Relaxed point defects in ZnAlON (P3m1)

Each is one defect in a periodic cell, named by the atoms that it adds and removes. Nearby atoms may have rearranged, and its site needn't be the most stable one. Unless it was free, the lattice is the bulk crystal's, which may come from another functional.

N in place of one Al atom (Al15N17O16Zn16, charge -3, atomic moments summing to 0.7 μB), loosely relaxed in r2SCAN:
64
Lattice="7.8386 -2.7154 5.1501 7.8386 -2.7154 -5.1501 1.5677 8.1461 5.1501" pbc="T T T"
N 9.149 -0.146 -2.409
O 12.495 -3.673 -0.86
O 4.633 -0.937 -0.873
O 6.237 1.836 -0.861
O 11.106 -0.956 -0.806
O 9.427 1.952 -0.805
Zn 9.46 0.032 -0.15
Zn 6.155 0.036 -0.064
Zn 15.628 -5.343 0.012
Zn 14.16 -2.801 0.012
Zn 10.968 -2.746 0.009
Zn 3.102 0.029 0.011
Zn 4.656 2.703 0.047
Zn 7.807 2.727 0.009
O 7.805 -0.923 0.057
N 1.891 2.903 1.477
N 13.883 -2.633 1.87
N 9.363 5.195 1.871
N 10.896 -2.735 1.96
N 3.096 -0.016 1.97
N 6.15 0.019 1.952
N 9.458 0.031 1.959
N 12.54 0.034 1.975
N 4.689 2.702 2.014
N 7.781 2.659 1.96
N 11.002 2.7 1.974
N 6.219 5.402 1.972
Al 7.798 -0.928 2.082
Al 10.987 -0.915 2.434
Al 9.404 1.829 2.434
Al 12.511 -3.624 2.453
Al 14.078 -0.955 2.468
Al 4.661 -0.914 2.497
Al 3.072 1.78 2.51
Al 6.236 1.774 2.51
Al 12.53 1.805 2.511
Al 4.668 4.506 2.515
Al 7.818 4.502 2.454
Al 10.913 4.526 2.469
O 7.752 -0.955 4.069
O 11.026 -0.935 4.236
O 9.406 1.872 4.236
O 6.301 1.789 4.305
O 12.508 1.793 4.324
O 15.607 1.798 4.29
O 4.683 4.515 4.321
O 7.775 4.482 4.278
O 10.978 4.486 4.289
O 3.132 7.28 4.305
Zn 9.297 -0.061 4.785
Zn 9.379 5.315 5.087
Zn 6.258 5.425 5.145
Zn 4.771 2.693 5.178
Zn 7.846 2.673 5.16
Zn 10.938 2.683 5.198
Zn 14.084 2.702 5.165
Zn 3.15 5.502 5.177
N 7.804 2.691 7.119
N 9.361 5.318 7.102
N 6.252 5.421 7.113
N 10.954 2.711 7.164
Al 7.809 4.495 7.647
Al 9.348 1.773 7.661
Al 10.925 4.516 7.661

Zn in place of one O atom (Al16N16O15Zn17, charge +2), relaxed in r2SCAN:
64
Lattice="7.8386 -2.7154 5.1501 7.8386 -2.7154 -5.1501 1.5677 8.1461 5.1501" pbc="T T T"
N 7.838 -2.662 -3.25
Zn 7.786 -0.902 -1.599
O 12.447 -3.654 -0.832
O 4.784 -0.886 -0.833
O 10.914 -0.874 -0.831
O 6.291 1.715 -0.841
O 9.402 1.741 -0.833
Zn 13.813 -2.542 -0.095
Zn 9.407 5.078 -0.098
Zn 10.901 -2.692 0.019
Zn 3.184 -0.03 0.025
Zn 12.487 0.052 0.018
Zn 7.823 2.639 0.02
Zn 10.992 2.64 0.017
Zn 4.781 2.708 0.011
Zn 7.824 -2.655 0.137
Zn 9.353 -0.034 0.12
Zn 6.295 -0.031 0.151
Al 15.697 -3.618 1.234
N 14.163 -2.746 1.908
N 1.537 2.697 1.899
N 10.995 -2.724 1.978
N 3.131 0.006 1.982
N 12.552 -0.012 1.978
N 4.691 2.715 1.973
N 7.842 2.735 1.98
N 10.97 2.73 1.977
N 6.276 5.433 1.985
N 7.843 -2.707 2.102
N 6.279 0 2.11
N 9.402 -0.003 2.09
Al 12.56 -3.633 2.502
Al 4.674 -0.923 2.512
Al 11.002 -0.923 2.51
Al 14.125 -0.914 2.493
Al 3.127 1.806 2.499
Al 6.267 1.85 2.516
Al 9.406 1.843 2.509
Al 12.539 1.808 2.5
Al 4.705 4.526 2.492
Al 7.839 4.547 2.5
Al 10.972 4.544 2.492
Al 7.843 -0.904 2.659
O 11.058 -0.952 4.313
O 15.599 1.742 4.313
O 12.518 1.797 4.312
O 6.26 1.912 4.32
O 9.408 1.907 4.312
O 4.719 4.534 4.299
O 7.896 4.589 4.315
O 10.899 4.593 4.309
O 3.218 7.178 4.315
O 7.844 -0.904 4.567
Zn 9.727 0.186 5.058
Zn 14.073 2.692 5.179
Zn 7.841 2.778 5.174
Zn 11.006 2.79 5.159
Zn 6.273 5.432 5.15
N 7.842 2.708 7.132
N 10.969 2.705 7.12
N 6.266 5.429 7.118
Al 9.401 1.806 7.647
Al 7.809 4.51 7.657
Al 11.006 4.503 7.661

Zn in place of one O atom (Al16N16O15Zn17, charge +4), relaxed in r2SCAN:
64
Lattice="7.8386 -2.7154 5.1501 7.8386 -2.7154 -5.1501 1.5677 8.1461 5.1501" pbc="T T T"
Al 7.967 -0.829 -3.777
N 7.816 -2.645 -3.208
Zn 6.805 -1.502 -1.711
O 4.934 -0.929 -0.907
O 10.929 -0.866 -0.854
O 6.311 1.734 -0.852
O 9.418 1.753 -0.854
O 12.459 -3.636 -0.809
Zn 13.901 -2.602 -0.104
Zn 9.4 5.196 -0.104
Zn 10.916 -2.658 -0.004
Zn 3.141 0.017 0.034
Zn 7.859 2.636 -0.004
Zn 4.792 2.761 0.017
Zn 9.635 0.133 0.17
Zn 6.014 0.219 0.268
N 1.649 2.762 1.832
N 14.159 -2.767 1.939
N 10.95 -2.695 1.957
N 3.146 0.012 1.976
N 12.562 -0.015 1.967
N 4.728 2.718 1.975
N 7.843 2.682 1.957
N 10.973 2.742 1.967
N 6.282 5.436 1.964
N 7.835 -2.708 2.134
N 6.278 -0.007 2.133
N 9.408 0.003 2.082
Al 12.465 -3.611 2.39
Al 7.808 4.452 2.391
Al 4.664 -0.934 2.541
Al 11.017 -0.913 2.51
Al 14.136 -0.913 2.487
Al 3.147 1.828 2.479
Al 6.276 1.847 2.546
Al 12.534 1.805 2.487
Al 9.422 1.855 2.51
Al 4.707 4.529 2.494
Al 10.978 4.554 2.489
Al 7.857 -0.897 2.659
O 7.931 4.729 4.246
O 11.106 -0.956 4.301
O 15.623 1.747 4.342
O 12.528 1.802 4.296
O 6.291 1.895 4.342
O 9.427 1.951 4.301
O 4.73 4.541 4.3
O 10.928 4.599 4.299
O 3.219 7.217 4.343
O 7.869 -0.888 4.604
Zn 9.78 0.217 5.039
Zn 7.854 2.722 5.18
Zn 14.077 2.697 5.152
Zn 4.695 2.76 5.164
Zn 11.057 2.769 5.167
Zn 3.17 5.402 5.164
Zn 6.234 5.41 5.195
Zn 9.467 5.098 5.419
N 7.855 2.719 7.124
N 10.989 2.737 7.125
N 6.266 5.429 7.134
Al 9.428 1.812 7.628
Al 7.791 4.506 7.691
Al 11.009 4.513 7.695

Zn in place of one O atom (Al16N16O15Zn17, charge -2), loosely relaxed in r2SCAN:
64
Lattice="7.8386 -2.7154 5.1501 7.8386 -2.7154 -5.1501 1.5677 8.1461 5.1501" pbc="T T T"
N 7.841 -2.712 -3.318
Al 7.822 -0.867 -3.006
O 4.681 -0.857 -0.87
O 11.194 -0.946 -0.908
Zn 7.897 -0.115 -0.877
O 9.47 1.639 -0.9
O 12.431 -3.731 -0.819
Zn 10.924 -2.761 -0.006
Zn 8.045 -2.377 -0.045
Zn 3.081 -0.05 0.001
Zn 7.771 2.437 -0.018
Zn 10.931 2.648 -0.031
Zn 6.026 0.256 0.191
Zn 9.705 -0.47 0.313
N 14.032 -2.685 1.738
N 1.633 2.715 1.771
N 12.518 0.021 1.926
N 10.972 2.73 1.923
N 10.956 -2.711 1.981
N 3.119 -0.006 1.958
N 4.712 2.766 1.986
N 7.85 2.753 1.97
N 6.282 5.442 1.977
N 6.168 0.046 2.204
N 9.464 0.024 2.197
Al 14.104 -0.912 2.444
Al 10.946 4.54 2.449
Al 12.557 -3.597 2.457
Al 4.638 -0.936 2.549
Al 7.808 -0.884 2.455
Al 3.146 1.814 2.451
Al 12.523 1.816 2.479
Al 6.281 1.883 2.533
Al 9.413 1.859 2.494
Al 4.712 4.565 2.511
Al 7.874 4.571 2.48
Al 11.033 -0.919 2.575
O 13.883 -0.584 4.18
O 10.961 4.476 4.238
O 11.021 -0.971 4.349
O 7.801 -0.922 4.292
O 15.645 1.69 4.301
O 9.402 1.91 4.289
O 12.478 1.887 4.279
O 6.354 1.971 4.316
O 4.753 4.593 4.309
O 7.969 4.69 4.293
O 3.131 7.181 4.283
Zn 6.17 0.064 4.932
Zn 9.411 0.042 4.961
Zn 4.77 2.787 5.143
Zn 7.911 2.873 5.145
Zn 6.359 5.497 5.139
Zn 12.437 0.131 5.196
Zn 14.125 2.621 5.157
Zn 10.948 2.762 5.169
N 7.854 2.702 7.094
N 10.976 2.724 7.124
N 6.266 5.421 7.11
N 9.377 5.426 7.159
Al 9.408 1.761 7.595
Al 7.829 4.497 7.649
Al 10.947 4.532 7.636
Zn 9.358 5.363 10.174

Zn in place of one O atom (Al16N16O15Zn17, charge -4), loosely relaxed in r2SCAN:
64
Lattice="7.8386 -2.7154 5.1501 7.8386 -2.7154 -5.1501 1.5677 8.1461 5.1501" pbc="T T T"
N 7.858 -2.696 -3.288
Al 7.799 -0.819 -3.089
O 4.303 -1.135 -1.181
Zn 7.392 -0.238 -0.954
O 10.976 -0.86 -0.891
O 9.597 1.901 -0.876
O 12.244 -3.782 -0.788
Zn 10.82 -2.653 -0.048
Zn 7.756 -2.34 0.036
Zn 3.296 -0.036 0.005
Zn 7.733 1.988 0.036
Zn 4.813 2.673 0.022
Zn 9.362 -0.082 0.157
Zn 6.009 -0.014 0.639
N 13.999 -2.673 1.586
N 1.654 2.738 1.809
N 10.932 -2.68 1.877
N 12.531 -0.013 1.896
N 6.304 5.373 1.862
N 3.134 0.002 1.987
N 4.735 2.721 1.991
N 7.882 2.71 1.964
N 11.013 2.747 1.965
N 9.486 0.019 2.167
Al 12.519 -3.641 2.281
Al 14.168 -0.908 2.416
Al 7.878 4.542 2.425
Al 11.041 -0.93 2.5
Al 3.144 1.827 2.462
Al 9.451 1.849 2.501
Al 12.545 1.755 2.514
Al 4.755 4.554 2.511
Al 10.942 4.561 2.481
Al 4.616 -1.001 2.61
Al 7.909 -0.945 2.608
N 6.241 -0.019 2.602
Al 6.319 1.882 2.583
O 14.125 -0.119 4.002
O 7.899 4.557 4.225
O 11.116 -0.961 4.294
O 12.374 1.829 4.304
O 9.44 1.898 4.29
O 6.314 2.034 4.348
O 15.717 1.958 4.269
O 4.773 4.535 4.304
O 10.835 4.594 4.271
O 3.205 7.282 4.313
O 7.997 -0.917 4.425
Zn 6.162 0.02 4.78
Zn 9.591 0.074 5.011
Zn 14.082 2.509 5.077
Zn 4.678 2.767 5.126
Zn 7.916 2.834 5.131
Zn 3.243 5.481 5.148
Zn 6.448 5.594 5.129
Zn 1.599 8.057 5.077
Zn 10.952 2.841 5.176
N 7.927 2.706 7.047
N 11.029 2.729 7.123
N 6.267 5.376 7.124
N 9.431 5.401 7.202
Al 9.446 1.795 7.65
Al 7.855 4.48 7.681
Al 11.009 4.528 7.669

Zn in place of one O atom (Al16N16O15Zn17, charge +3, atomic moments summing to 0.7 μB), loosely relaxed in r2SCAN:
64
Lattice="7.8386 -2.7154 5.1501 7.8386 -2.7154 -5.1501 1.5677 8.1461 5.1501" pbc="T T T"
N 7.838 -2.65 -3.233
Zn 7.77 -0.91 -1.648
O 12.452 -3.65 -0.828
O 4.789 -0.895 -0.841
O 10.911 -0.884 -0.837
O 6.301 1.712 -0.848
O 9.392 1.744 -0.838
Zn 13.815 -2.547 -0.09
Zn 9.402 5.08 -0.092
Zn 10.908 -2.698 0.027
Zn 3.17 -0.029 0.023
Zn 12.506 0.052 0.017
Zn 7.82 2.649 0.027
Zn 4.779 2.726 0.007
Zn 11.001 2.657 0.016
Zn 6.15 0.052 0.181
Zn 9.502 0.054 0.152
Al 15.7 -3.617 1.212
N 14.175 -2.753 1.927
N 1.526 2.691 1.92
N 10.997 -2.724 1.983
N 3.135 0.004 1.978
N 12.552 -0.015 1.976
N 4.69 2.713 1.969
N 7.841 2.738 1.983
N 10.968 2.731 1.975
N 6.272 5.431 1.981
N 7.843 -2.707 2.097
N 6.28 0 2.104
N 9.403 -0.001 2.087
Al 12.559 -3.64 2.493
Al 4.669 -0.931 2.517
Al 11.01 -0.928 2.517
Al 14.128 -0.91 2.485
Al 3.13 1.801 2.493
Al 12.536 1.807 2.495
Al 6.268 1.858 2.517
Al 9.404 1.854 2.517
Al 4.702 4.525 2.489
Al 7.831 4.549 2.492
Al 10.977 4.545 2.484
Al 7.844 -0.903 2.649
O 11.058 -0.95 4.319
O 15.604 1.744 4.317
O 12.522 1.799 4.305
O 6.261 1.901 4.321
O 9.41 1.907 4.319
O 4.711 4.53 4.296
O 7.89 4.598 4.309
O 10.906 4.601 4.301
O 3.21 7.185 4.317
O 7.845 -0.902 4.552
Zn 9.738 0.193 5.07
Zn 14.074 2.693 5.177
Zn 7.833 2.763 5.173
Zn 11.021 2.778 5.156
Zn 6.258 5.424 5.154
Zn 9.393 5.316 5.319
N 7.842 2.713 7.127
N 10.966 2.706 7.117
N 6.264 5.428 7.117
Al 9.397 1.811 7.641
Al 7.799 4.51 7.662
Al 11.013 4.501 7.664

Zn in place of one O atom (Al16N16O15Zn17, charge -1, atomic moments summing to 0.6 μB), loosely relaxed in r2SCAN:
64
Lattice="7.8386 -2.7154 5.1501 7.8386 -2.7154 -5.1501 1.5677 8.1461 5.1501" pbc="T T T"
N 7.824 -2.704 -3.296
Al 7.777 -0.863 -3.019
O 12.478 -3.697 -0.863
O 4.651 -0.869 -0.884
O 11.224 -0.947 -0.895
Zn 8.131 -0.035 -0.912
O 9.357 1.705 -0.913
O 6.139 1.971 -0.887
Zn 10.943 -2.8 -0.04
Zn 7.999 -2.385 -0.043
Zn 3.07 -0.055 0.011
Zn 7.8 2.646 -0.015
Zn 10.903 2.628 -0.04
Zn 6.108 0.092 0.072
Zn 9.733 -0.698 0.433
N 14.013 -2.675 1.769
N 1.602 2.727 1.822
N 10.962 2.73 1.917
N 10.946 -2.691 1.968
N 3.113 0.003 1.96
N 12.541 0.024 1.973
N 4.705 2.765 1.972
N 7.846 2.752 1.959
N 6.268 5.446 1.973
N 6.207 0.046 2.079
N 9.467 0.013 2.231
Al 10.942 4.542 2.448
Al 12.53 -3.596 2.452
Al 4.657 -0.912 2.498
Al 7.811 -0.886 2.494
Al 14.111 -0.91 2.47
Al 3.146 1.82 2.467
Al 12.521 1.833 2.474
Al 6.27 1.874 2.499
Al 9.411 1.85 2.497
Al 4.698 4.557 2.504
Al 7.856 4.571 2.486
Al 11.049 -0.908 2.619
O 10.945 4.471 4.237
O 7.78 -0.905 4.322
O 15.622 1.757 4.281
O 6.347 1.943 4.288
O 9.394 1.901 4.298
O 12.499 1.869 4.277
O 4.72 4.571 4.305
O 7.948 4.685 4.295
O 3.114 7.181 4.284
O 11.035 -0.961 4.386
Zn 9.416 0.041 4.988
Zn 6.165 0.089 4.971
Zn 7.893 2.861 5.135
Zn 6.315 5.477 5.122
Zn 12.498 0.107 5.183
Zn 14.101 2.674 5.159
Zn 4.778 2.776 5.172
Zn 10.953 2.751 5.16
N 7.832 2.723 7.089
N 10.969 2.733 7.119
N 6.252 5.44 7.089
N 9.368 5.438 7.156
Al 9.395 1.804 7.577
Al 7.812 4.525 7.623
Al 10.939 4.542 7.632
Zn 9.366 5.376 10.188

Zn in place of one O atom (Al16N16O15Zn17, charge -3, atomic moments summing to 0.6 μB), loosely relaxed in r2SCAN:
64
Lattice="7.8386 -2.7154 5.1501 7.8386 -2.7154 -5.1501 1.5677 8.1461 5.1501" pbc="T T T"
N 7.864 -2.721 -3.292
Al 7.87 -0.868 -3.076
O 4.392 -1.064 -1.091
O 10.984 -0.875 -0.889
Zn 7.376 -0.275 -0.921
O 9.62 1.9 -0.879
O 12.323 -3.74 -0.739
Zn 10.83 -2.664 -0.036
Zn 7.708 -2.392 0.011
Zn 3.237 -0.01 0.005
Zn 7.718 2.024 0.002
Zn 4.788 2.687 0.019
Zn 9.413 0.002 0.064
Zn 5.95 0.016 0.622
N 14.063 -2.671 1.747
N 1.665 2.737 1.82
N 10.951 -2.688 1.891
N 12.506 0.006 1.872
N 7.861 2.694 1.943
N 6.305 5.393 1.883
N 3.145 -0.005 1.994
N 4.738 2.722 1.993
N 11.006 2.74 1.96
N 9.45 0.008 2.082
Al 12.525 -3.637 2.342
Al 14.14 -0.843 2.382
Al 7.87 4.523 2.418
Al 11.017 -0.922 2.475
Al 3.158 1.821 2.468
Al 9.436 1.838 2.469
Al 12.541 1.767 2.514
Al 10.951 4.545 2.486
Al 4.751 4.556 2.494
Al 4.628 -0.997 2.644
Al 7.889 -0.941 2.6
N 6.234 -0.023 2.561
Al 6.311 1.866 2.595
O 14.089 -0.14 3.987
O 7.875 4.508 4.215
O 11.082 -0.936 4.273
O 9.44 1.872 4.261
O 12.394 1.851 4.307
O 15.716 1.916 4.276
O 4.785 4.558 4.288
O 10.849 4.596 4.277
O 3.21 7.282 4.292
O 7.972 -0.912 4.427
O 6.301 1.974 4.375
Zn 6.19 0.011 4.873
Zn 9.576 0.076 5.023
Zn 14.096 2.519 5.094
Zn 4.673 2.79 5.103
Zn 7.923 2.798 5.123
Zn 3.254 5.493 5.147
Zn 6.433 5.554 5.135
Zn 1.597 8.042 5.065
Zn 10.942 2.832 5.163
N 7.929 2.709 7.044
N 11.027 2.734 7.108
N 6.27 5.388 7.136
N 9.427 5.412 7.183
Al 9.458 1.806 7.643
Al 11.004 4.534 7.645
Al 7.858 4.485 7.677

Zn in place of one N atom (Al16N15O16Zn17, charge +1), loosely relaxed in r2SCAN:
64
Lattice="7.8386 -2.7154 5.1501 7.8386 -2.7154 -5.1501 1.5677 8.1461 5.1501" pbc="T T T"
Al 7.846 -0.685 -2.442
O 10.992 -0.894 -0.855
O 12.57 -3.646 -0.846
O 4.696 -0.885 -0.839
O 6.28 1.816 -0.844
O 9.398 1.848 -0.846
O 7.852 -0.865 -0.696
Zn 14.149 -2.763 0.018
Zn 11.075 -2.667 0.003
Zn 3.08 0.001 0.022
Zn 12.551 0.006 0.017
Zn 6.198 0.051 0.003
Zn 9.499 0.065 0.004
Zn 7.84 2.766 0.026
Zn 10.952 2.774 0.017
Zn 9.378 5.417 1.378
N 11.02 -2.69 1.935
N 6.247 0.011 1.931
N 9.451 0.027 1.936
N 7.839 -2.714 2.049
N 14.117 -2.721 2
N 3.141 0.001 2.004
N 12.545 0.003 1.978
N 1.57 2.72 2.005
N 4.698 2.713 1.96
N 7.825 2.706 2.012
N 10.971 2.725 2
N 6.255 5.425 2.012
Al 7.852 -0.815 2.382
Al 12.538 -3.612 2.519
Al 4.735 -0.919 2.498
Al 10.982 -0.9 2.508
Al 14.103 -0.884 2.508
Al 3.144 1.816 2.503
Al 6.231 1.78 2.502
Al 9.41 1.804 2.52
Al 12.557 1.795 2.508
Al 4.656 4.507 2.501
Al 7.623 4.403 2.72
Al 11.168 4.423 2.705
O 7.847 -0.679 4.148
O 15.465 1.689 4.137
O 3.339 7.134 4.146
O 10.97 -0.907 4.321
O 6.23 1.791 4.302
O 9.418 1.794 4.311
O 12.551 1.816 4.306
O 4.665 4.501 4.301
O 7.786 4.496 4.464
O 11.014 4.519 4.451
Zn 12.546 0.003 5.142
Zn 7.823 2.59 5.147
Zn 6.154 5.481 5.146
Zn 9.379 -0.049 5.172
Zn 10.981 2.628 5.152
Zn 14.153 2.692 5.175
Zn 9.397 5.426 5.177
N 7.833 2.672 7.079
N 10.971 2.69 7.081
N 6.231 5.449 7.078
Al 7.758 4.48 7.524
Al 11.059 4.494 7.531
Al 9.409 1.845 7.648
Zn 9.395 5.422 9.494

Zn in place of one N atom (Al16N15O16Zn17, charge +5), relaxed in r2SCAN:
64
Lattice="7.8386 -2.7154 5.1501 7.8386 -2.7154 -5.1501 1.5677 8.1461 5.1501" pbc="T T T"
Al 7.867 -0.242 -2.566
O 7.848 -1.05 -0.979
O 12.513 -3.615 -0.866
O 4.723 -0.921 -0.866
O 10.975 -0.905 -0.869
O 6.281 1.766 -0.88
O 9.397 1.783 -0.866
Zn 11.033 -2.64 0.029
Zn 3.183 0.038 -0.024
Zn 6.218 0.001 -0.018
Zn 9.502 0.014 0.029
Zn 7.826 2.669 -0.017
N 14.07 -2.68 1.928
N 6.325 -0.051 1.918
N 3.251 0.033 1.937
N 12.509 -0.018 1.911
N 7.826 2.643 1.936
N 4.748 2.741 1.947
N 10.985 2.663 1.928
N 1.655 2.8 1.936
N 6.204 5.456 1.936
N 10.976 -2.706 1.961
N 9.416 -0.003 1.961
Al 6.235 1.706 2.449
Al 4.596 4.547 2.449
Al 12.531 -3.613 2.49
Al 4.817 -0.925 2.485
Al 10.974 -0.905 2.492
Al 7.877 -0.845 2.54
Al 14.035 -0.848 2.47
Al 12.555 1.718 2.471
Al 3.179 1.836 2.489
Al 9.408 1.797 2.489
Al 7.179 4.144 2.647
Al 11.559 4.22 2.583
Zn 9.323 5.386 3.159
O 6.289 1.842 4.249
O 4.74 4.525 4.25
O 7.9 4.56 4.232
O 10.852 4.607 4.17
O 10.993 -0.895 4.298
O 9.403 1.835 4.284
O 12.509 1.84 4.271
O 7.842 -0.835 4.359
O 15.607 1.77 4.352
O 3.198 7.208 4.36
Zn 6.233 0.032 5.121
Zn 9.463 0.02 5.126
Zn 12.561 0.009 5.124
Zn 4.715 2.721 5.104
Zn 10.948 2.667 5.132
Zn 14.063 2.727 5.133
Zn 3.145 5.38 5.121
Zn 7.849 2.605 5.18
Zn 6.183 5.494 5.179
Zn 9.41 5.426 5.512
N 7.817 2.699 7.121
N 10.958 2.788 7.068
N 6.247 5.42 7.12
N 9.398 5.426 7.369
Al 9.447 1.919 7.635
Al 7.766 4.484 7.69
Al 11.046 4.528 7.692
Zn 9.397 5.425 9.786

Zn in place of one N atom (Al16N15O16Zn17, charge -1, atomic moments summing to 1.1 μB), loosely relaxed in r2SCAN:
64
Lattice="7.8386 -2.7154 5.1501 7.8386 -2.7154 -5.1501 1.5677 8.1461 5.1501" pbc="T T T"
Al 7.843 -0.729 -2.524
O 12.602 -3.663 -0.818
O 4.674 -0.873 -0.808
O 10.983 -0.899 -0.818
O 6.299 1.862 -0.797
O 9.399 1.884 -0.817
O 7.848 -0.82 -0.727
Zn 11.076 -2.698 0
Zn 6.21 0.061 -0.002
Zn 9.471 0.079 0.001
Zn 4.713 2.72 0.045
Zn 14.189 -2.827 0.092
Zn 3.042 0.008 0.073
Zn 12.541 0 0.06
Zn 7.877 2.832 0.093
Zn 10.917 2.842 0.093
Zn 9.377 5.41 1.545
N 11.018 -2.68 1.94
N 6.258 -0.014 1.936
N 9.458 0.02 1.941
N 7.848 -2.711 1.959
N 3.219 -0.005 2.046
N 12.555 0.007 2.02
N 4.688 2.707 2.012
N 1.605 2.789 2.046
N 14.079 -2.647 2.059
N 7.781 2.624 2.065
N 11.019 2.653 2.06
N 6.164 5.426 2.064
Al 7.864 -0.843 2.366
Al 12.535 -3.609 2.545
Al 4.759 -0.935 2.524
Al 10.989 -0.897 2.521
Al 6.215 1.743 2.546
Al 3.128 1.806 2.537
Al 9.412 1.798 2.545
Al 4.617 4.511 2.546
Al 14.111 -0.856 2.552
Al 12.586 1.787 2.552
Al 7.647 4.415 2.643
Al 11.131 4.44 2.628
O 7.861 -0.707 4.131
O 15.518 1.72 4.121
O 3.323 7.16 4.129
O 10.981 -0.9 4.338
O 9.418 1.768 4.343
O 6.202 1.742 4.351
O 12.6 1.808 4.353
O 4.61 4.5 4.35
O 7.734 4.465 4.438
O 11.052 4.491 4.424
Zn 7.85 -2.712 4.522
Zn 7.81 2.59 5.145
Zn 10.996 2.631 5.148
Zn 9.394 5.423 5.054
Zn 6.149 5.468 5.144
Zn 9.366 -0.086 5.223
Zn 14.227 2.69 5.242
N 7.836 2.69 7.087
N 10.955 2.711 7.085
N 6.247 5.441 7.087
Al 7.797 4.502 7.508
Al 11.042 4.516 7.515
Al 9.409 1.873 7.674

Zn in place of one N atom (Al16N15O16Zn17, charge -3), loosely relaxed in r2SCAN:
64
Lattice="7.8386 -2.7154 5.1501 7.8386 -2.7154 -5.1501 1.5677 8.1461 5.1501" pbc="T T T"
Al 7.834 -0.797 -2.608
O 12.618 -3.7 -0.821
O 10.982 -0.901 -0.798
O 4.641 -0.826 -0.761
O 7.854 -0.834 -0.774
O 9.376 1.915 -0.821
O 6.362 1.934 -0.747
Zn 11.102 -2.724 -0.043
Zn 6.233 0.1 -0.045
Zn 9.463 0.114 -0.043
Zn 2.968 0.029 0.113
Zn 12.542 0.001 0.088
Zn 4.75 2.742 0.076
Zn 14.265 -3.054 0.192
Zn 7.994 3.023 0.212
Zn 10.756 3.021 0.193
Zn 9.282 5.357 1.423
N 7.863 -2.702 1.866
N 11.025 -2.657 1.9
N 6.245 -0.04 1.899
N 9.482 0.015 1.899
N 12.578 0.021 2.05
N 3.235 -0.002 2.085
N 4.683 2.705 2.051
N 1.616 2.802 2.086
N 14.053 -2.617 2.156
N 7.753 2.541 2.189
N 11.031 2.615 2.157
N 6.08 5.443 2.189
Al 7.873 -0.836 2.288
Al 4.76 -0.958 2.522
Al 11.009 -0.884 2.517
Al 11.067 4.466 2.545
Al 12.509 -3.591 2.593
Al 14.132 -0.836 2.598
Al 6.187 1.688 2.601
Al 3.124 1.803 2.561
Al 9.416 1.766 2.594
Al 12.614 1.796 2.599
Al 7.612 4.393 2.611
Al 4.556 4.515 2.601
O 7.903 -0.68 4.035
O 15.57 1.748 3.992
O 3.363 7.186 4.036
O 11.008 -0.885 4.34
Zn 7.887 -2.686 4.412
O 6.149 1.648 4.405
O 9.443 1.716 4.39
O 12.696 1.827 4.403
O 7.699 4.445 4.437
O 4.502 4.502 4.405
O 11.044 4.502 4.379
Zn 9.378 5.413 4.966
Zn 7.782 2.527 5.096
Zn 11.043 2.63 5.105
Zn 6.08 5.476 5.095
Zn 9.347 -0.161 5.263
Zn 14.458 2.696 5.363
N 7.83 2.683 7.039
N 10.926 2.713 7.049
N 6.24 5.439 7.038
Al 7.806 4.506 7.405
Al 11.052 4.521 7.438
Al 9.389 1.886 7.672

Zn in place of one N atom (Al16N15O16Zn17, charge +2, atomic moments summing to 0.6 μB), relaxed in r2SCAN:
64
Lattice="7.8386 -2.7154 5.1501 7.8386 -2.7154 -5.1501 1.5677 8.1461 5.1501" pbc="T T T"
Al 7.849 -0.618 -2.463
O 10.984 -0.899 -0.852
O 12.564 -3.64 -0.843
O 4.701 -0.897 -0.842
O 6.269 1.811 -0.849
O 9.4 1.84 -0.842
O 7.849 -0.886 -0.733
Zn 11.056 -2.67 0.01
Zn 14.124 -2.729 0.008
Zn 3.12 0.006 0.01
Zn 6.207 0.038 0.006
Zn 9.486 0.049 0.011
Zn 7.825 2.726 0.009
Zn 10.969 2.735 0.008
Zn 9.362 5.404 1.4
N 11.013 -2.698 1.948
N 6.258 0.007 1.941
N 9.439 0.026 1.948
N 14.109 -2.715 1.986
N 3.156 0.005 1.99
N 12.535 -0.003 1.967
N 1.581 2.731 1.991
N 4.7 2.714 1.96
N 7.825 2.699 1.992
N 10.974 2.716 1.986
N 6.249 5.428 1.991
N 7.838 -2.715 2.06
Al 7.854 -0.816 2.404
Al 12.54 -3.615 2.515
Al 4.744 -0.918 2.502
Al 10.976 -0.903 2.504
Al 14.089 -0.878 2.501
Al 3.148 1.818 2.506
Al 6.229 1.778 2.497
Al 9.41 1.807 2.515
Al 12.555 1.78 2.501
Al 4.653 4.506 2.497
Al 7.556 4.363 2.711
Al 11.229 4.391 2.688
O 7.844 -0.748 4.205
O 15.541 1.733 4.204
O 3.276 7.167 4.203
Zn 7.841 -2.715 4.285
O 10.963 -0.91 4.316
O 6.25 1.803 4.298
O 9.411 1.805 4.308
O 12.541 1.81 4.3
O 4.686 4.511 4.298
O 7.812 4.511 4.432
O 10.995 4.527 4.417
Zn 12.535 -0.004 5.144
Zn 9.403 -0.015 5.161
Zn 7.832 2.617 5.162
Zn 10.974 2.641 5.155
Zn 4.708 2.719 5.155
Zn 14.11 2.699 5.159
Zn 9.403 5.429 5.198
Zn 6.182 5.476 5.162
N 7.831 2.681 7.1
N 10.973 2.701 7.091
N 6.236 5.443 7.1
Al 7.759 4.48 7.553
Al 11.059 4.495 7.553
Al 9.415 1.853 7.652
